Relaxed crystal structures

TiCoPt (Cmcm), relaxed in r2SCAN:
{"group": "Cmcm", "cell": {"a": 3.725, "b": 11.405, "c": 3.883}, "sites": [["Ti", "4c", 0, 0.1049, 0.25], ["Co", "4c", 0, 0.7485, 0.25], ["Pt", "4c", 0, 0.4129, 0.25]]}

Ti6BAs2 (P-62m), relaxed in r2SCAN:
{"group": "P-62m", "cell": {"a": 6.692, "c": 3.43}, "sites": [["Ti", "3f", 0.397, 0, 0], ["Ti", "3g", 0.7653, 0, 0.5], ["B", "1a", 0, 0, 0], ["As", "2d", "1/3", "2/3", 0.5]]}

Ti3TeS5 (P3m1), relaxed in r2SCAN:
{"group": "P3m1", "cell": {"a": 3.477, "c": 18.478}, "sites": [["Ti", "1a", 0, 0, 0], ["Ti", "1a", 0, 0, 0.3195], ["Ti", "1a", 0, 0, 0.6331], ["Te", "1b", "1/3", "2/3", 0.7373], ["S", "1b", "1/3", "2/3", 0.0744], ["S", "1b", "1/3", "2/3", 0.3946], ["S", "1c", "2/3", "1/3", 0.2449], ["S", "1c", "2/3", "1/3", 0.5643], ["S", "1c", "2/3", "1/3", 0.9246]]}

TiCoPt (Pmmn), relaxed in r2SCAN:
{"group": "Pmmn", "origin": 2, "cell": {"a": 4.394, "b": 4.909, "c": 8.094}, "sites": [["Ti", "2a", 0.25, 0.25, 0.0357], ["Ti", "2b", 0.25, 0.75, 0.4615], ["Co", "4e", 0.25, 0.5001, 0.7468], ["Pt", "2a", 0.25, 0.25, 0.3602], ["Pt", "2b", 0.25, 0.75, 0.1386]]}

TiS2 (P-3m1), relaxed in r2SCAN:
{"group": "P-3m1", "cell": {"a": 3.426, "c": 5.964}, "sites": [["Ti", "1a", 0, 0, 0], ["S", "2d", "1/3", "2/3", 0.235]]}
